Relaxed structures from a DFT study of atomic N adsorbed on bare Rh(111)

They can include metastable forms and reference structures, such as a clean host or a free molecule. Learned potentials proposed many of the starting structures, and made any amorphous part.

A slab (NRh64), relaxed in rev-vdW-DF2 with the first 32 atoms held:
65
Lattice="10.7806 0 0 -5.3903 9.3363 0 0 0 23.1426" pbc="T T F"
Rh 0 1.556 5.031
Rh 2.696 1.556 5.031
Rh 5.39 1.556 5.031
Rh 8.086 1.556 5.031
Rh -1.347 3.89 5.031
Rh 1.347 3.89 5.031
Rh 4.043 3.89 5.031
Rh 6.737 3.89 5.031
Rh -2.696 6.224 5.031
Rh 0 6.224 5.031
Rh 2.696 6.224 5.031
Rh 5.39 6.224 5.031
Rh -4.043 8.559 5.031
Rh -1.347 8.559 5.031
Rh 1.347 8.559 5.031
Rh 4.043 8.559 5.031
Rh 1.347 0.778 7.232
Rh 4.043 0.778 7.232
Rh 6.737 0.778 7.232
Rh 9.433 0.778 7.232
Rh 0 3.112 7.232
Rh 2.696 3.112 7.232
Rh 5.39 3.112 7.232
Rh 8.086 3.112 7.232
Rh -1.347 5.447 7.232
Rh 1.347 5.447 7.232
Rh 4.043 5.447 7.232
Rh 6.738 5.447 7.232
Rh -2.696 7.78 7.232
Rh 0 7.78 7.232
Rh 2.696 7.78 7.232
Rh 5.39 7.78 7.232
Rh 0.006 0.004 9.403
Rh 2.688 0.004 9.373
Rh 5.376 0.003 9.404
Rh 8.081 0.001 9.397
Rh 1.347 2.327 9.403
Rh 4.038 2.324 9.407
Rh 6.731 2.337 9.386
Rh 9.431 2.335 9.386
Rh -0.004 4.672 9.397
Rh 2.691 4.668 9.396
Rh 5.381 4.674 9.395
Rh 8.079 4.672 9.386
Rh -4.037 7.011 9.407
Rh -1.357 7.013 9.404
Rh 1.341 7.006 9.395
Rh 4.04 7.006 9.397
Rh -0.066 1.594 11.556
Rh 2.687 1.625 11.644
Rh 5.435 1.588 11.557
Rh 8.076 1.56 11.557
Rh -1.356 3.897 11.557
Rh 1.34 3.902 11.569
Rh 4.034 3.899 11.566
Rh 6.727 3.897 11.554
Rh -2.701 6.17 11.557
Rh -0.003 6.222 11.568
Rh 2.688 6.229 11.562
Rh 5.378 6.227 11.566
Rh -4.107 8.531 11.644
Rh -1.293 8.526 11.645
Rh 1.348 8.562 11.568
Rh 4.029 8.56 11.569
N 2.69 0.003 12.617

A slab (NRh64), relaxed in vdW-DF2 with the first 32 atoms held:
65
Lattice="11.1738 0 0 -5.5869 9.6768 0 0 0 23.9867" pbc="T T F"
Rh 0 1.612 5.214
Rh 2.794 1.612 5.214
Rh 5.587 1.612 5.214
Rh 8.381 1.612 5.214
Rh -1.396 4.032 5.214
Rh 1.396 4.032 5.214
Rh 4.19 4.032 5.214
Rh 6.983 4.032 5.214
Rh -2.794 6.451 5.214
Rh 0 6.451 5.214
Rh 2.794 6.451 5.214
Rh 5.587 6.451 5.214
Rh -4.19 8.871 5.214
Rh -1.396 8.871 5.214
Rh 1.396 8.871 5.214
Rh 4.19 8.871 5.214
Rh 1.396 0.806 7.495
Rh 4.19 0.806 7.495
Rh 6.983 0.806 7.495
Rh 9.777 0.806 7.495
Rh 0 3.226 7.495
Rh 2.794 3.226 7.495
Rh 5.587 3.226 7.495
Rh 8.381 3.226 7.495
Rh -1.396 5.645 7.495
Rh 1.396 5.645 7.495
Rh 4.19 5.645 7.495
Rh 6.983 5.645 7.495
Rh -2.794 8.064 7.495
Rh 0 8.064 7.495
Rh 2.794 8.064 7.495
Rh 5.587 8.064 7.495
Rh 0.008 0.004 9.743
Rh 2.787 0.004 9.707
Rh 5.572 0.002 9.744
Rh 8.377 0 9.737
Rh -1.397 2.419 9.722
Rh 1.397 2.411 9.743
Rh 4.185 2.409 9.746
Rh 6.977 2.422 9.723
Rh -0.003 4.842 9.737
Rh 2.79 4.837 9.736
Rh 5.576 4.845 9.735
Rh 8.375 4.843 9.723
Rh -4.184 7.267 9.746
Rh -1.407 7.27 9.744
Rh 1.39 7.262 9.735
Rh 4.188 7.262 9.737
Rh 8.37 1.616 11.977
Rh -0.081 1.659 11.975
Rh 5.645 1.654 11.976
Rh -1.405 4.04 11.977
Rh 1.388 4.044 11.995
Rh 4.18 4.042 11.989
Rh 6.972 4.04 11.974
Rh -2.801 6.38 11.976
Rh -0.004 6.447 11.992
Rh 2.785 6.457 11.981
Rh 5.573 6.454 11.989
Rh 1.398 8.876 11.992
Rh 4.175 8.873 11.995
Rh 2.785 1.694 12.078
Rh -4.265 8.837 12.078
Rh -1.331 8.832 12.084
N 2.786 0.004 13

A slab (NRh64), relaxed in RPBE with the first 32 atoms held:
65
Lattice="10.8985 0 0 -5.4492 9.4384 0 0 0 23.3956" pbc="T T F"
Rh 0 1.573 5.086
Rh 2.725 1.573 5.086
Rh 5.449 1.573 5.086
Rh 8.174 1.573 5.086
Rh -1.362 3.933 5.086
Rh 1.362 3.933 5.086
Rh 4.087 3.933 5.086
Rh 6.811 3.933 5.086
Rh -2.725 6.292 5.086
Rh 0 6.292 5.086
Rh 2.725 6.292 5.086
Rh 5.449 6.292 5.086
Rh -4.087 8.652 5.086
Rh -1.362 8.652 5.086
Rh 1.362 8.652 5.086
Rh 4.087 8.652 5.086
Rh 1.362 0.786 7.311
Rh 4.087 0.786 7.311
Rh 6.811 0.786 7.311
Rh 9.536 0.786 7.311
Rh 0 3.146 7.311
Rh 2.725 3.146 7.311
Rh 5.449 3.146 7.311
Rh 8.174 3.146 7.311
Rh -1.362 5.506 7.311
Rh 1.362 5.506 7.311
Rh 4.087 5.506 7.311
Rh 6.811 5.506 7.311
Rh -2.725 7.865 7.311
Rh 0 7.865 7.311
Rh 2.725 7.865 7.311
Rh 5.449 7.865 7.311
Rh 0.006 0.005 9.503
Rh 2.717 0.004 9.467
Rh 5.434 0.003 9.504
Rh 8.169 0.001 9.497
Rh 4.081 2.349 9.507
Rh 1.361 2.352 9.503
Rh 6.804 2.363 9.486
Rh 9.535 2.36 9.485
Rh -0.004 4.723 9.497
Rh 2.72 4.719 9.496
Rh 5.439 4.726 9.495
Rh 8.167 4.724 9.486
Rh -4.081 7.088 9.507
Rh -1.373 7.091 9.504
Rh 1.355 7.083 9.495
Rh 4.084 7.083 9.497
Rh -0.073 1.615 11.678
Rh 5.499 1.609 11.679
Rh 8.164 1.578 11.678
Rh -1.371 3.94 11.678
Rh 1.355 3.943 11.692
Rh 4.076 3.941 11.688
Rh 6.8 3.94 11.676
Rh -2.732 6.231 11.679
Rh -0.004 6.292 11.691
Rh 2.716 6.298 11.684
Rh 5.436 6.297 11.688
Rh 1.36 8.656 11.691
Rh 4.074 8.653 11.692
Rh 2.716 1.636 11.776
Rh -4.146 8.628 11.776
Rh -1.313 8.623 11.777
N 2.719 0.003 12.748
